Relaxed structures from a DFT study of these cases:
- bis(ethylcyclopentadienyl)ruthenium adsorbed on a full inhibitor layer of diethyl sulfide (bound by Et2S → C2H5S* + C2H5*; 2.5 per nm²) on bare Ru(0001)
- the reaction Ru(EtCp)2 → C14H17Ru* + H* (by C-H scission; Ru(EtCp)2 = bis(ethylcyclopentadienyl)ruthenium) at a full inhibitor layer of diethyl sulfide (bound by Et2S → C2H5S* + C2H5*; 2.5 per nm²) on bare Ru(0001)
- the reaction [C2H5S]* + Ru(EtCp)2 → EtCp* + [C2H5S]Ru(EtCp) (Ru(EtCp)2 = bis(ethylcyclopentadienyl)ruthenium) at a full inhibitor layer of diethyl sulfide (bound by Et2S → C2H5S* + C2H5*; 2.5 per nm²) on bare Ru(0001)
- bis(ethylcyclopentadienyl)ruthenium adsorbed on a full inhibitor layer of diethyl sulfide (bound by Et2S → C2H5S* + C2H5*; 2.5 per nm²), less one molecule per cell, on bare Ru(0001)
- the reaction Ru(EtCp)2 → C14H17Ru* + H* (by C-H scission; Ru(EtCp)2 = bis(ethylcyclopentadienyl)ruthenium) at a full inhibitor layer of diethyl sulfide (bound by Et2S → C2H5S* + C2H5*; 2.5 per nm²), less one molecule per cell, on bare Ru(0001)

They can include metastable forms and reference structures, such as a clean host or a free molecule. Learned potentials proposed many of the starting structures, and made any amorphous part.

A slab (C30H58Ru101S4), relaxed in r2SCAN+rVV10 with the first 50 atoms held:
193
Lattice="13.485 0 0 -6.7425 11.6784 0 0 0 30" pbc="T T F"
Ru 0 1.557 6
Ru 2.697 1.557 6
Ru 5.394 1.557 6
Ru 8.091 1.557 6
Ru 10.788 1.557 6
Ru -1.349 3.893 6
Ru 1.348 3.893 6
Ru 4.045 3.893 6
Ru 6.742 3.893 6
Ru 9.439 3.893 6
Ru -2.697 6.229 6
Ru 0 6.229 6
Ru 2.697 6.229 6
Ru 5.394 6.229 6
Ru 8.091 6.229 6
Ru -4.046 8.564 6
Ru -1.349 8.564 6
Ru 1.348 8.564 6
Ru 4.045 8.564 6
Ru 6.742 8.564 6
Ru -5.394 10.9 6
Ru -2.697 10.9 6
Ru 0 10.9 6
Ru 2.697 10.9 6
Ru 5.394 10.9 6
Ru 1.348 0.779 8.126
Ru 4.045 0.779 8.126
Ru 6.742 0.779 8.126
Ru 9.439 0.779 8.126
Ru 12.136 0.779 8.126
Ru 0 3.114 8.126
Ru 2.697 3.114 8.126
Ru 5.394 3.114 8.126
Ru 8.091 3.114 8.126
Ru 10.788 3.114 8.126
Ru -1.349 5.45 8.126
Ru 1.348 5.45 8.126
Ru 4.045 5.45 8.126
Ru 6.742 5.45 8.126
Ru 9.439 5.45 8.126
Ru -2.697 7.786 8.126
Ru 0 7.786 8.126
Ru 2.697 7.786 8.126
Ru 5.394 7.786 8.126
Ru 8.091 7.786 8.126
Ru -4.046 10.121 8.126
Ru -1.349 10.121 8.126
Ru 1.348 10.121 8.126
Ru 4.045 10.121 8.126
Ru 6.742 10.121 8.126
Ru -0.001 1.555 10.235
Ru 2.691 1.576 10.248
Ru 5.384 1.57 10.234
Ru 10.783 1.561 10.243
Ru 0 6.232 10.242
Ru 5.409 6.218 10.237
Ru 8.089 6.234 10.239
Ru 6.746 8.545 10.243
Ru -4.042 8.566 10.232
Ru -1.342 8.571 10.23
Ru 4.046 8.561 10.242
Ru -5.388 10.898 10.25
Ru -2.694 10.883 10.248
Ru -0.008 10.889 10.245
Ru 2.693 10.917 10.24
Ru 5.379 10.907 10.238
Ru 8.095 1.57 10.25
Ru -1.358 3.88 10.281
Ru 1.353 3.891 10.257
Ru 4.033 3.888 10.251
Ru 6.749 3.903 10.256
Ru 9.445 3.883 10.263
Ru -2.685 6.226 10.257
Ru 2.702 6.219 10.254
Ru 1.334 8.562 10.258
Ru 1.366 0.765 12.296
Ru 4.034 0.762 12.264
Ru 6.712 0.793 12.268
Ru 12.148 0.761 12.341
Ru 0.009 3.101 12.326
Ru 8.099 3.103 12.296
Ru 5.429 3.161 12.299
Ru -1.362 5.445 12.321
Ru 6.708 5.417 12.319
Ru 9.441 5.443 12.288
Ru 1.375 5.455 12.329
Ru 4.021 5.472 12.283
Ru -2.697 7.808 12.303
Ru -0.006 7.823 12.334
Ru 2.702 7.78 12.272
Ru 5.371 7.779 12.311
Ru 8.077 7.763 12.314
Ru -4.053 10.129 12.316
Ru 1.371 10.118 12.316
Ru 4.077 10.066 12.295
Ru 6.733 10.123 12.273
Ru 9.373 0.699 12.375
Ru 2.731 3.126 12.389
Ru 10.688 3.166 12.443
Ru -1.32 10.208 12.353
H 10.727 1.463 13.289
S 0.052 1.457 14.027
S 0.074 6.284 14.035
S -4.076 8.575 14.018
C -1.411 11.618 14.022
H 4.387 0.601 14.106
H 6.15 0.732 14.14
H 5.813 3.443 14.204
C 6.189 4.525 14.187
S 5.24 9.148 14.181
H 1.536 10.371 14.175
C 2.259 11.284 14.19
C 10.295 3.76 14.439
H 9.212 5.765 14.425
H 4.308 5.625 14.538
H 3.212 10.823 14.454
C 2.97 2.915 14.551
H 7.159 4.392 14.687
H 2.678 1.883 14.751
H 4.031 2.977 14.805
C 9.926 5.076 14.899
C 5.25 5.35 15.052
H 1.118 3.819 15.239
H 7.655 0.984 15.251
H 2.507 4.88 15.327
H 5.736 6.294 15.304
H 3.119 8.798 15.288
C 8.568 0.409 15.395
H -2.066 10.04 15.361
C -1.416 10.912 15.379
H 11.493 2.229 15.511
C 11.088 3.225 15.511
C 2.189 3.848 15.456
H 0.424 8.802 15.5
H -6.031 10.649 15.479
H 9.341 1.139 15.643
H -0.413 10.577 15.628
H 2.096 0.048 15.673
C 0.665 6.702 15.744
H 1.752 6.729 15.657
C 4.15 8.785 15.651
C 0.175 1.016 15.829
C -4.153 8.591 15.874
H 4.95 4.833 15.973
H 4.397 7.771 15.968
H 7.203 8.302 15.976
C -5.656 11.511 16.031
C -2.827 5.397 16.091
H 8.138 6.806 16.095
H 12.645 0.793 16.159
H -0.978 8.022 16.22
C 0.113 8.025 16.199
H -3.217 8.143 16.206
H -4.146 9.64 16.16
H -1.75 11.586 16.179
H 0.527 1.917 16.332
H 6.469 2.843 16.327
H 1.687 11.432 16.268
H 0.381 5.867 16.38
C 8.113 7.858 16.384
H 4.159 10.809 16.424
H 2.336 3.588 16.517
C -2.093 4.232 16.482
Ru 9.264 3.853 16.597
H -2.84 6.33 16.631
C 4.388 9.794 16.757
C 7.197 3.167 17.056
H 5.427 9.772 17.091
H -5.608 11.257 17.096
H -0.112 4.064 17.224
H 6.831 5.372 17.217
H 0.482 8.275 17.199
C 7.39 4.503 17.521
H 8.073 7.909 17.477
H 8.195 1.262 17.641
C -1.132 4.11 17.625
H 3.749 9.572 17.617
C 8.11 2.328 17.752
H -1.286 3.15 18.125
H 10.892 1.31 18.205
H -0.959 6.205 18.18
C 8.436 4.475 18.494
C 8.881 3.121 18.647
C -1.221 5.248 18.636
H -2.234 5.342 19.031
H 8.81 5.329 19.042
H 9.738 0.464 19.232
C 10.488 1.258 19.219
H -0.54 5.082 19.472
C 9.884 2.598 19.627
H 10.674 3.338 19.772
H 11.29 0.965 19.898
H 9.395 2.491 20.603

A slab (C16H40Ru100S4), relaxed in r2SCAN+rVV10 with the first 50 atoms held:
160
Lattice="13.485 0 0 -6.7425 11.6784 0 0 0 25" pbc="T T F"
Ru 0 1.557 6
Ru 2.697 1.557 6
Ru 5.394 1.557 6
Ru 8.091 1.557 6
Ru 10.788 1.557 6
Ru -1.349 3.893 6
Ru 1.348 3.893 6
Ru 4.045 3.893 6
Ru 6.742 3.893 6
Ru 9.439 3.893 6
Ru -2.697 6.229 6
Ru 0 6.229 6
Ru 2.697 6.229 6
Ru 5.394 6.229 6
Ru 8.091 6.229 6
Ru -4.046 8.564 6
Ru -1.349 8.564 6
Ru 1.348 8.564 6
Ru 4.045 8.564 6
Ru 6.742 8.564 6
Ru -5.394 10.9 6
Ru -2.697 10.9 6
Ru 0 10.9 6
Ru 2.697 10.9 6
Ru 5.394 10.9 6
Ru 1.348 0.779 8.126
Ru 4.045 0.779 8.126
Ru 6.742 0.779 8.126
Ru 9.439 0.779 8.126
Ru 12.136 0.779 8.126
Ru 0 3.114 8.126
Ru 2.697 3.114 8.126
Ru 5.394 3.114 8.126
Ru 8.091 3.114 8.126
Ru 10.788 3.114 8.126
Ru -1.349 5.45 8.126
Ru 1.348 5.45 8.126
Ru 4.045 5.45 8.126
Ru 6.742 5.45 8.126
Ru 9.439 5.45 8.126
Ru -2.697 7.786 8.126
Ru 0 7.786 8.126
Ru 2.697 7.786 8.126
Ru 5.394 7.786 8.126
Ru 8.091 7.786 8.126
Ru -4.046 10.121 8.126
Ru -1.349 10.121 8.126
Ru 1.348 10.121 8.126
Ru 4.045 10.121 8.126
Ru 6.742 10.121 8.126
Ru 0.002 1.552 10.235
Ru 5.384 1.568 10.247
Ru 8.096 1.563 10.247
Ru 10.775 1.555 10.227
Ru 0.004 6.228 10.225
Ru 5.41 6.223 10.248
Ru 8.088 6.229 10.221
Ru 6.737 8.544 10.247
Ru -4.046 8.567 10.237
Ru -1.34 8.562 10.245
Ru 4.053 8.565 10.249
Ru 0.001 10.895 10.25
Ru 2.693 10.92 10.244
Ru 5.379 10.902 10.231
Ru 2.693 1.571 10.265
Ru -1.352 3.893 10.257
Ru 1.355 3.896 10.272
Ru 4.035 3.888 10.255
Ru 6.748 3.906 10.256
Ru 9.436 3.897 10.251
Ru -2.694 6.226 10.252
Ru 2.696 6.219 10.263
Ru 1.336 8.57 10.263
Ru -5.385 10.9 10.263
Ru -2.697 10.885 10.261
Ru 1.353 0.761 12.323
Ru 4.039 0.757 12.289
Ru 6.737 0.777 12.281
Ru 12.097 0.756 12.287
Ru -0.009 3.099 12.318
Ru 8.133 3.117 12.279
Ru 10.75 3.142 12.284
Ru 5.433 3.158 12.301
Ru -1.41 5.42 12.336
Ru 1.37 5.445 12.347
Ru 9.447 5.401 12.289
Ru 4.021 5.457 12.292
Ru 8.058 7.746 12.313
Ru -2.706 7.788 12.315
Ru 2.7 7.797 12.275
Ru 5.352 7.797 12.347
Ru -4.062 10.129 12.337
Ru 1.358 10.096 12.29
Ru 4.046 10.081 12.323
Ru 6.728 10.112 12.259
Ru 9.434 0.769 12.358
Ru 2.733 3.119 12.397
Ru 6.731 5.405 12.352
Ru -0.012 7.84 12.357
Ru -1.301 10.209 12.353
S -0.085 1.46 14.007
S -0.061 6.223 13.995
S -4.095 8.518 14.015
C -1.295 11.606 14.049
H 4.534 0.593 14.204
H 6.302 0.691 14.167
H 5.822 3.395 14.223
C 6.18 4.481 14.222
S 4.753 8.998 14.301
C 9.306 0.467 14.485
H 4.232 5.431 14.543
C 2.923 2.887 14.559
H 7.14 4.365 14.741
H 1.829 11.351 14.698
H 10.281 0.059 14.772
H 2.632 1.851 14.758
H 3.978 2.958 14.828
H 2.417 8.559 14.835
H 8.024 2.148 15.049
C 5.197 5.278 15.063
H 9.746 2.48 15.178
H 1.043 3.725 15.232
C 8.988 1.703 15.319
H 2.371 4.861 15.299
H 5.593 6.271 15.276
C -1.212 10.783 15.337
C 2.11 3.812 15.448
C 3.358 8.375 15.367
H -2.057 10.096 15.395
H -0.296 10.193 15.352
H 3.49 7.297 15.474
H 6.821 10.595 15.53
H 7.998 6.496 15.651
H -5.134 11.46 15.728
C -0.133 1.046 15.81
C -0.35 6.162 15.827
H 7.072 7.991 15.79
C -4.277 8.263 15.846
H -1.272 5.588 15.936
H -1.227 8.121 15.889
H 4.945 4.777 16.007
H 12.292 1.018 16.072
C 7.96 7.467 16.148
C -6.172 11.409 16.066
H 0.478 5.593 16.246
H -3.368 7.749 16.16
H -1.228 11.427 16.225
H 0.345 1.882 16.323
H 0.488 8.097 16.275
H -4.295 9.261 16.287
H 8.947 1.466 16.393
C -0.45 7.554 16.399
H 2.267 3.575 16.512
H 3.247 10.16 16.582
C 3.394 9.086 16.707
H -6.188 11.179 17.136
H 7.866 7.308 17.227
H 4.353 8.926 17.204
H 2.606 8.705 17.362
H -0.686 7.511 17.466

A slab (C30H58Ru101S4), relaxed in r2SCAN+rVV10 with the first 50 atoms held:
193
Lattice="13.485 0 0 -6.7425 11.6784 0 0 0 30" pbc="T T F"
Ru 0 1.557 6
Ru 2.697 1.557 6
Ru 5.394 1.557 6
Ru 8.091 1.557 6
Ru 10.788 1.557 6
Ru -1.349 3.893 6
Ru 1.348 3.893 6
Ru 4.045 3.893 6
Ru 6.742 3.893 6
Ru 9.439 3.893 6
Ru -2.697 6.229 6
Ru 0 6.229 6
Ru 2.697 6.229 6
Ru 5.394 6.229 6
Ru 8.091 6.229 6
Ru -4.046 8.564 6
Ru -1.349 8.564 6
Ru 1.348 8.564 6
Ru 4.045 8.564 6
Ru 6.742 8.564 6
Ru -5.394 10.9 6
Ru -2.697 10.9 6
Ru 0 10.9 6
Ru 2.697 10.9 6
Ru 5.394 10.9 6
Ru 1.348 0.779 8.126
Ru 4.045 0.779 8.126
Ru 6.742 0.779 8.126
Ru 9.439 0.779 8.126
Ru 12.136 0.779 8.126
Ru 0 3.114 8.126
Ru 2.697 3.114 8.126
Ru 5.394 3.114 8.126
Ru 8.091 3.114 8.126
Ru 10.788 3.114 8.126
Ru -1.349 5.45 8.126
Ru 1.348 5.45 8.126
Ru 4.045 5.45 8.126
Ru 6.742 5.45 8.126
Ru 9.439 5.45 8.126
Ru -2.697 7.786 8.126
Ru 0 7.786 8.126
Ru 2.697 7.786 8.126
Ru 5.394 7.786 8.126
Ru 8.091 7.786 8.126
Ru -4.046 10.121 8.126
Ru -1.349 10.121 8.126
Ru 1.348 10.121 8.126
Ru 4.045 10.121 8.126
Ru 6.742 10.121 8.126
Ru 0.003 1.55 10.239
Ru 2.7 1.565 10.247
Ru 5.392 1.57 10.244
Ru 10.789 1.56 10.24
Ru -1.359 3.906 10.247
Ru 1.359 3.894 10.239
Ru 9.435 3.905 10.24
Ru -2.697 6.232 10.249
Ru 0.007 6.233 10.228
Ru 5.394 6.227 10.25
Ru 8.095 6.227 10.248
Ru -4.043 8.555 10.241
Ru -1.346 8.561 10.212
Ru 1.338 8.571 10.249
Ru 6.748 8.567 10.228
Ru -0.002 10.881 10.246
Ru 2.683 10.901 10.235
Ru 8.08 1.56 10.264
Ru 4.05 3.889 10.254
Ru 6.729 3.884 10.251
Ru 2.698 6.222 10.253
Ru 4.054 8.571 10.25
Ru -5.392 10.89 10.264
Ru -2.703 10.884 10.263
Ru 5.411 10.914 10.267
Ru 4.044 0.745 12.287
Ru 6.729 0.761 12.283
Ru 9.443 0.755 12.302
Ru 12.164 0.757 12.328
Ru 0 3.123 12.288
Ru 2.719 3.149 12.28
Ru 8.115 3.137 12.305
Ru 10.795 3.11 12.292
Ru 6.737 5.449 12.278
Ru 9.428 5.372 12.349
Ru -1.352 5.453 12.316
Ru 1.334 5.454 12.321
Ru 4.044 5.456 12.346
Ru -2.704 7.779 12.309
Ru -0.008 7.834 12.319
Ru 2.728 7.793 12.315
Ru 5.423 7.799 12.321
Ru 8.068 7.753 12.314
Ru -4.059 10.117 12.336
Ru -1.323 10.169 12.329
Ru 4.038 10.159 12.292
Ru 6.717 10.176 12.33
Ru 1.357 0.787 12.393
Ru 5.395 3.111 12.37
Ru 1.393 10.144 12.354
S 0.089 6.332 14.071
S 4.119 7.059 14.08
S -4.07 8.381 14.056
C 2.493 10.857 14.057
C -1.444 11.399 14.069
H 9.471 0.302 14.193
H 6.212 0.362 14.243
H 4.446 0.48 14.168
S 0.587 2.049 14.195
H 8.282 3.379 14.201
C 9.066 4.225 14.175
H 3.531 10.415 14.171
H 10.889 2.92 14.374
C 5.449 2.896 14.514
Ru 6.579 11.656 14.605
H 6.306 2.255 14.744
H 4.552 2.336 14.8
H 8.537 4.96 14.789
C 10.28 3.682 14.926
H 2.209 3.592 15.017
H 6.328 4.819 15.031
H 6.908 8.799 14.998
H -2.518 4.482 15.201
H 4.597 4.704 15.292
H 1.774 7.377 15.279
H 1.375 9.46 15.295
H -0.933 9.697 15.334
H -2.628 10.143 15.348
C -1.617 10.545 15.329
C 1.761 10.478 15.35
C 5.528 4.144 15.354
C 1.592 2.839 15.522
H 8.716 6.639 15.505
H 0.916 11.144 15.517
C 1.062 6.633 15.627
H -2.209 6.773 15.593
C 6.732 9.704 15.552
H 4.505 9.828 15.573
C -4.206 7.544 15.722
H 9.983 3.144 15.836
H 1.593 5.697 15.791
H 6.359 6.901 15.804
C 5.45 10.264 15.84
H 2.242 2.061 15.929
C 4.198 7.108 15.959
H -0.026 4.157 16.088
H -4.696 10.426 16.097
C -5.766 10.553 16.143
H 3.709 8.047 16.219
H 2.414 10.552 16.228
H -1.459 11.134 16.24
H 3.545 6.296 16.271
C -2.859 7.258 16.323
H 8.666 8.19 16.349
H 5.717 3.902 16.409
H 10.43 0.652 16.489
C 0.661 3.447 16.551
C 5.587 6.979 16.57
C 5.626 11.474 16.584
H -0.196 8.035 16.681
H -2.375 8.175 16.658
C -6.448 11.625 16.775
C 0.309 7.085 16.851
H 0.052 2.688 17.036
C 11.283 0.635 17.173
H 8.523 4.947 17.164
H 5.652 6.085 17.188
H -0.419 6.354 17.202
H -2.962 6.606 17.198
H 5.82 7.847 17.185
H 0.77 0.759 17.304
H 11.621 1.67 17.261
H 1.221 3.971 17.331
H 1.029 7.233 17.663
H 7.258 4.059 18.021
C 8.163 4.654 18.154
H 9.49 2.963 18.347
C 10.851 0.11 18.545
H 3.744 10.761 18.471
H 7.891 5.565 18.691
H -1.427 3.117 18.868
C 9.23 3.866 18.911
H 10.056 0.726 18.968
C -1.693 4.127 19.148
H 11.689 0.116 19.245
C 10.47 4.634 19.207
C -0.827 5.123 19.584
H 0.248 5.044 19.68
C -2.942 5.982 19.684
H -3.783 6.641 19.849
H 8.789 3.508 19.854
C -1.611 6.284 19.913
H -1.22 7.222 20.282

A slab (C30H58Ru101S4, net moment 0.7 μB), relaxed in r2SCAN+rVV10 with the first 50 atoms held:
193
Lattice="13.485 0 0 -6.7425 11.6784 0 0 0 30" pbc="T T F"
Ru 0 1.557 6
Ru 2.697 1.557 6
Ru 5.394 1.557 6
Ru 8.091 1.557 6
Ru 10.788 1.557 6
Ru -1.349 3.893 6
Ru 1.348 3.893 6
Ru 4.045 3.893 6
Ru 6.742 3.893 6
Ru 9.439 3.893 6
Ru -2.697 6.229 6
Ru 0 6.229 6
Ru 2.697 6.229 6
Ru 5.394 6.229 6
Ru 8.091 6.229 6
Ru -4.046 8.564 6
Ru -1.349 8.564 6
Ru 1.348 8.564 6
Ru 4.045 8.564 6
Ru 6.742 8.564 6
Ru -5.394 10.9 6
Ru -2.697 10.9 6
Ru 0 10.9 6
Ru 2.697 10.9 6
Ru 5.394 10.9 6
Ru 1.348 0.779 8.126
Ru 4.045 0.779 8.126
Ru 6.742 0.779 8.126
Ru 9.439 0.779 8.126
Ru 12.136 0.779 8.126
Ru 0 3.114 8.126
Ru 2.697 3.114 8.126
Ru 5.394 3.114 8.126
Ru 8.091 3.114 8.126
Ru 10.788 3.114 8.126
Ru -1.349 5.45 8.126
Ru 1.348 5.45 8.126
Ru 4.045 5.45 8.126
Ru 6.742 5.45 8.126
Ru 9.439 5.45 8.126
Ru -2.697 7.786 8.126
Ru 0 7.786 8.126
Ru 2.697 7.786 8.126
Ru 5.394 7.786 8.126
Ru 8.091 7.786 8.126
Ru -4.046 10.121 8.126
Ru -1.349 10.121 8.126
Ru 1.348 10.121 8.126
Ru 4.045 10.121 8.126
Ru 6.742 10.121 8.126
Ru 0.003 1.55 10.239
Ru 2.699 1.565 10.246
Ru 5.392 1.57 10.245
Ru 10.789 1.56 10.24
Ru -1.36 3.906 10.246
Ru 1.36 3.894 10.239
Ru 9.435 3.905 10.24
Ru -2.697 6.232 10.25
Ru 0.007 6.233 10.228
Ru 5.395 6.227 10.25
Ru 8.095 6.227 10.248
Ru -4.044 8.556 10.241
Ru -1.345 8.561 10.213
Ru 1.338 8.571 10.249
Ru 6.749 8.567 10.228
Ru -0.003 10.882 10.246
Ru 2.683 10.901 10.235
Ru 8.08 1.559 10.265
Ru 4.05 3.889 10.254
Ru 6.729 3.884 10.251
Ru 2.698 6.222 10.253
Ru 4.053 8.571 10.25
Ru -5.392 10.891 10.263
Ru -2.703 10.884 10.262
Ru 5.411 10.914 10.267
Ru 4.043 0.746 12.287
Ru 6.729 0.761 12.284
Ru 9.443 0.755 12.302
Ru 12.164 0.757 12.328
Ru -0.001 3.124 12.288
Ru 2.719 3.149 12.28
Ru 8.115 3.137 12.305
Ru 10.795 3.11 12.29
Ru 6.737 5.45 12.278
Ru 9.428 5.371 12.349
Ru -1.352 5.452 12.315
Ru 1.334 5.454 12.321
Ru 4.044 5.456 12.346
Ru -2.704 7.78 12.309
Ru -0.008 7.833 12.32
Ru 2.728 7.794 12.315
Ru 5.423 7.799 12.322
Ru 8.068 7.753 12.314
Ru -4.059 10.118 12.335
Ru -1.323 10.169 12.328
Ru 4.039 10.159 12.291
Ru 6.716 10.177 12.329
Ru 1.357 0.787 12.394
Ru 5.395 3.111 12.371
Ru 1.394 10.144 12.353
S 0.09 6.332 14.073
S 4.119 7.058 14.08
S -4.069 8.383 14.055
C 2.493 10.857 14.058
C -1.445 11.398 14.069
H 9.474 0.301 14.194
H 6.211 0.362 14.242
H 4.445 0.477 14.168
S 0.586 2.05 14.194
H 8.282 3.379 14.202
C 9.064 4.225 14.177
H 3.53 10.413 14.171
H 10.887 2.92 14.376
C 5.451 2.893 14.515
Ru 6.582 11.657 14.607
H 6.309 2.252 14.744
H 4.555 2.332 14.801
H 8.535 4.96 14.792
C 10.278 3.681 14.928
H 2.208 3.594 15.016
H 6.331 4.814 15.038
H 6.909 8.798 14.994
H -2.519 4.481 15.204
H 4.6 4.701 15.297
H 1.774 7.379 15.284
H 1.377 9.462 15.301
H -0.928 9.7 15.336
C -1.614 10.546 15.331
C 5.53 4.139 15.359
H -2.625 10.142 15.352
C 1.765 10.48 15.354
C 1.593 2.839 15.52
H 8.714 6.638 15.501
H 0.921 11.147 15.524
C 1.063 6.631 15.627
H -2.212 6.773 15.589
C 6.735 9.702 15.551
H 4.507 9.827 15.571
C -4.209 7.544 15.719
H 9.981 3.141 15.838
H 1.599 5.697 15.79
H 6.36 6.9 15.802
C 5.453 10.263 15.839
H 2.243 2.062 15.927
C 4.199 7.107 15.959
H -0.024 4.157 16.088
H -4.692 10.423 16.094
C -5.762 10.55 16.142
H 3.712 8.047 16.221
H 2.421 10.554 16.23
H -1.456 11.139 16.242
H 3.547 6.296 16.273
C -2.861 7.258 16.32
H 8.663 8.189 16.347
H 5.717 3.895 16.414
H 10.435 0.651 16.488
C 0.662 3.446 16.551
C 5.59 6.978 16.569
C 5.629 11.472 16.584
H -0.197 8.028 16.685
H -2.376 8.175 16.652
C -6.444 11.622 16.776
C 0.309 7.078 16.852
H 0.054 2.684 17.035
C 11.287 0.632 17.174
H 8.562 4.951 17.181
H 5.655 6.085 17.187
H -0.422 6.345 17.195
H -2.962 6.606 17.193
H 5.824 7.847 17.183
H 0.775 0.756 17.304
H 11.625 1.668 17.262
H 1.223 3.969 17.33
H 1.027 7.223 17.668
H 7.285 4.07 18.024
C 8.19 4.662 18.167
H 9.507 2.965 18.378
C 10.853 0.107 18.544
H 3.747 10.757 18.468
H 7.914 5.575 18.699
H -1.412 3.111 18.912
C 9.244 3.868 18.938
H 10.055 0.72 18.967
H 11.69 0.112 19.245
C -1.678 4.119 19.198
C 10.484 4.63 19.248
C -0.816 5.111 19.637
H 0.258 5.031 19.737
C -2.928 5.982 19.731
H 8.794 3.516 19.878
H -3.768 6.642 19.89
C -1.604 6.279 19.967
H -1.213 7.214 20.341

A slab (C21H44Ru100S3), relaxed in r2SCAN+rVV10 with the first 50 atoms held:
168
Lattice="13.485 0 0 -6.7425 11.6784 0 0 0 30" pbc="T T F"
Ru 0 1.557 6
Ru 2.697 1.557 6
Ru 5.394 1.557 6
Ru 8.091 1.557 6
Ru 10.788 1.557 6
Ru -1.349 3.893 6
Ru 1.348 3.893 6
Ru 4.045 3.893 6
Ru 6.742 3.893 6
Ru 9.439 3.893 6
Ru -2.697 6.229 6
Ru 0 6.229 6
Ru 2.697 6.229 6
Ru 5.394 6.229 6
Ru 8.091 6.229 6
Ru -4.046 8.564 6
Ru -1.349 8.564 6
Ru 1.348 8.564 6
Ru 4.045 8.564 6
Ru 6.742 8.564 6
Ru -5.394 10.9 6
Ru -2.697 10.9 6
Ru 0 10.9 6
Ru 2.697 10.9 6
Ru 5.394 10.9 6
Ru 1.348 0.779 8.126
Ru 4.045 0.779 8.126
Ru 6.742 0.779 8.126
Ru 9.439 0.779 8.126
Ru 12.136 0.779 8.126
Ru 0 3.114 8.126
Ru 2.697 3.114 8.126
Ru 5.394 3.114 8.126
Ru 8.091 3.114 8.126
Ru 10.788 3.114 8.126
Ru -1.349 5.45 8.126
Ru 1.348 5.45 8.126
Ru 4.045 5.45 8.126
Ru 6.742 5.45 8.126
Ru 9.439 5.45 8.126
Ru -2.697 7.786 8.126
Ru 0 7.786 8.126
Ru 2.697 7.786 8.126
Ru 5.394 7.786 8.126
Ru 8.091 7.786 8.126
Ru -4.046 10.121 8.126
Ru -1.349 10.121 8.126
Ru 1.348 10.121 8.126
Ru 4.045 10.121 8.126
Ru 6.742 10.121 8.126
Ru 0.008 1.555 10.235
Ru 5.395 1.573 10.232
Ru 1.357 3.888 10.246
Ru 6.73 3.881 10.247
Ru 0.005 6.233 10.232
Ru 2.7 6.223 10.236
Ru 5.396 6.226 10.245
Ru 8.096 6.217 10.239
Ru -4.05 8.562 10.237
Ru -1.35 8.565 10.238
Ru 4.051 8.574 10.243
Ru 6.744 8.567 10.242
Ru -2.69 10.886 10.246
Ru 2.694 10.902 10.233
Ru 5.4 10.896 10.245
Ru 2.685 1.564 10.263
Ru 8.105 1.555 10.262
Ru 10.789 1.557 10.268
Ru -1.353 3.886 10.254
Ru 4.041 3.877 10.252
Ru 9.443 3.897 10.261
Ru -2.717 6.23 10.253
Ru 1.345 8.58 10.254
Ru -5.395 10.911 10.264
Ru 0.007 10.878 10.258
Ru 4.061 0.761 12.259
Ru 6.748 0.754 12.268
Ru 9.457 0.777 12.32
Ru 12.152 0.773 12.284
Ru 0.02 3.086 12.311
Ru 5.471 3.136 12.338
Ru 8.061 3.126 12.31
Ru 10.786 3.1 12.303
Ru 4.049 5.449 12.301
Ru -1.347 5.461 12.282
Ru 1.34 5.46 12.308
Ru 6.768 5.456 12.276
Ru -2.706 7.8 12.319
Ru -0.002 7.83 12.307
Ru 2.738 7.776 12.291
Ru 5.41 7.806 12.335
Ru 8.088 7.768 12.301
Ru -4.061 10.122 12.313
Ru 4.068 10.144 12.316
Ru 6.706 10.113 12.27
Ru -1.335 10.194 12.33
Ru 1.347 0.761 12.403
Ru 2.738 3.099 12.396
Ru 9.473 5.394 12.369
Ru 1.395 10.127 12.396
S -0.049 6.267 14.012
S 4.011 6.991 14.047
C 2.798 10.917 14.047
S -4.195 8.607 14.076
C -1.362 11.491 14.073
H 6.345 0.398 14.22
H 4.606 0.633 14.153
C 6.504 3.263 14.24
H 9.634 0.319 14.345
H 7.623 3.048 14.251
H 0.889 9.716 14.314
H 3.81 10.492 14.311
C 0.457 2.871 14.431
H 11.107 3.411 14.436
H 12.046 0.692 14.531
C 1.986 1.084 14.524
C 0.598 1.409 14.512
C 2.754 2.342 14.514
C 1.82 3.412 14.474
C 9.738 5.145 14.508
H 6.605 5.455 14.567
H 6.133 2.393 14.796
H 2.054 4.418 14.792
H -3.07 5.957 14.788
H 2.375 0.149 14.907
H 3.751 2.439 14.923
C 1.719 10.236 14.881
H -0.343 3.364 14.974
C 10.26 3.817 15.039
H 8.767 5.367 14.955
H 6.52 11.167 14.962
C 12.999 0.545 15.087
H 9.495 3.04 15.071
C 6.295 4.522 15.075
H 5.234 4.643 15.301
H 7.307 8.806 15.372
H -2.559 10.255 15.361
C -1.564 10.695 15.364
H 2.146 9.433 15.485
H -0.857 9.875 15.451
H 1.207 10.956 15.523
C 8.305 8.468 15.657
C -0.261 6.051 15.846
C 3.633 7.027 15.863
H 2.576 7.294 15.931
H 8.265 7.395 15.856
H 6.858 4.491 16.018
H -1.019 5.274 15.956
H -1.589 7.73 16.041
H 10.675 3.901 16.056
H 4.472 9 16.147
H 0.69 5.671 16.227
H 3.761 6.005 16.225
H -1.47 11.332 16.254
H 0.095 8.104 16.417
C -0.682 7.342 16.508
H 5.574 7.678 16.532
C 12.721 0.855 16.56
C 4.534 8.003 16.59
H -4.583 10.318 16.612
H 12.378 1.883 16.689
C -4.609 9.247 16.821
H 11.95 0.189 16.954
H -3.597 8.921 17.067
H 0.143 0.723 17.155
H -0.879 7.178 17.572
H 4.25 8.073 17.643
H -5.236 9.096 17.705
